Relaxed surfaces of NbSe2 (P63/mmc)

Miller indices refer to the conventional cell with roughly a = 3.4 Å, c = 12.5 Å. A slab's termination, or an adsorbate's site, needn't be the most stable one. Unless it was free, the lattice is the bulk crystal's, which may come from another functional.

A (0001) slab with H added as an adsorbate (HNb6Se12, net moment 4.3 μB), relaxed in r2SCAN with the first 9 atoms held:
19
Lattice="0 6.0193 0 -5.2128 3.0096 0 0 0 24.5121" pbc="T T F"
Se -3.475 2.006 5.997
Se 0 2.006 5.997
Se -1.738 5.016 5.997
Nb 0 0 7.671
Nb -1.738 3.01 7.671
Nb -3.475 6.019 7.671
Se -3.475 2.006 9.338
Se 0 2.006 9.338
Se -1.738 5.016 9.338
Se -1.738 1.003 12.566
Se 0 4.013 12.566
Se -3.475 4.013 12.704
Nb -1.654 2.962 14.248
Nb -0.083 5.971 14.248
Nb -3.475 6.115 14.248
Se -3.475 4.013 15.787
Se -1.738 1.003 15.954
Se 0 4.013 15.954
H -3.475 4.013 17.262

A (0001) slab with H added as an adsorbate (HNb6Se12, net moment 4.2 μB), relaxed in r2SCAN with the first 9 atoms held:
19
Lattice="0 6.0193 0 -5.2128 3.0096 0 0 0 24.5121" pbc="T T F"
Se -3.475 2.006 5.997
Se 0 2.006 5.997
Se -1.738 5.016 5.997
Nb 0 0 7.671
Nb -1.738 3.01 7.671
Nb -3.475 6.019 7.671
Se -3.475 2.006 9.338
Se 0 2.006 9.338
Se -1.738 5.016 9.338
Se -3.482 4.009 12.634
Se -0.006 4.027 12.614
Se -1.729 7.01 12.614
Nb -5.21 3.011 14.289
Nb -1.735 2.991 14.263
Nb -3.49 6.031 14.263
Se -0.003 3.977 15.95
Se -3.343 4.089 16.035
Se -1.77 7.038 15.95
H -4.76 3.271 16.145

A (0001) slab with H added as an adsorbate (HNb6Se12, net moment 4.2 μB), relaxed in r2SCAN with the first 9 atoms held:
19
Lattice="0 6.0193 0 -5.2128 3.0096 0 0 0 24.5121" pbc="T T F"
Se -3.475 2.006 5.997
Se 0 2.006 5.997
Se -1.738 5.016 5.997
Nb 0 0 7.671
Nb -1.738 3.01 7.671
Nb -3.475 6.019 7.671
Se -3.475 2.006 9.338
Se 0 2.006 9.338
Se -1.738 5.016 9.338
Se -3.483 4.002 12.627
Se 0 4.016 12.63
Se -1.73 7.011 12.627
Nb 0 0.003 14.309
Nb -1.738 3.001 14.274
Nb -3.475 6.01 14.274
Se -3.408 4.049 15.984
Se 0 3.958 15.959
Se -1.804 7.058 15.984
H 0 0.238 16.118

A (0001) slab with H added as an adsorbate (HNb6Se12, net moment 4.2 μB), relaxed in r2SCAN with the first 9 atoms held:
19
Lattice="0 6.0193 0 -5.2128 3.0096 0 0 0 24.5121" pbc="T T F"
Se -3.475 2.006 5.997
Se 0 2.006 5.997
Se -1.738 5.016 5.997
Nb 0 0 7.671
Nb -1.738 3.01 7.671
Nb -3.475 6.019 7.671
Se -3.475 2.006 9.338
Se 0 2.006 9.338
Se -1.738 5.016 9.338
Se -1.688 0.975 12.673
Se -0.049 3.984 12.673
Se -3.475 4.07 12.673
H -3.475 2.006 14.358
Nb -5.163 2.981 14.354
Nb -1.788 2.981 14.354
Nb -3.475 6.077 14.354
Se -1.688 0.975 16.041
Se -0.05 3.984 16.041
Se -3.475 4.07 16.041

A (0001) slab with S added as an adsorbate (Nb6SSe12, net moment 5.3 μB), relaxed in r2SCAN with the first 9 atoms held:
19
Lattice="0 6.0193 0 -5.2128 3.0096 0 0 0 24.5121" pbc="T T F"
Se -3.475 2.006 5.997
Se 0 2.006 5.997
Se -1.738 5.016 5.997
Nb 0 0 7.671
Nb -1.738 3.01 7.671
Nb -3.475 6.019 7.671
Se -3.475 2.006 9.338
Se 0 2.006 9.338
Se -1.738 5.016 9.338
Se -3.437 3.991 12.603
Se -5.174 7 12.603
Se -1.699 0.981 12.758
Nb -5.094 2.941 14.302
Nb -1.699 3.08 14.302
Nb -3.517 5.95 14.302
Se -1.699 0.981 15.873
Se -3.437 3.991 16.008
Se -5.174 7 16.008
S -1.698 0.98 17.96
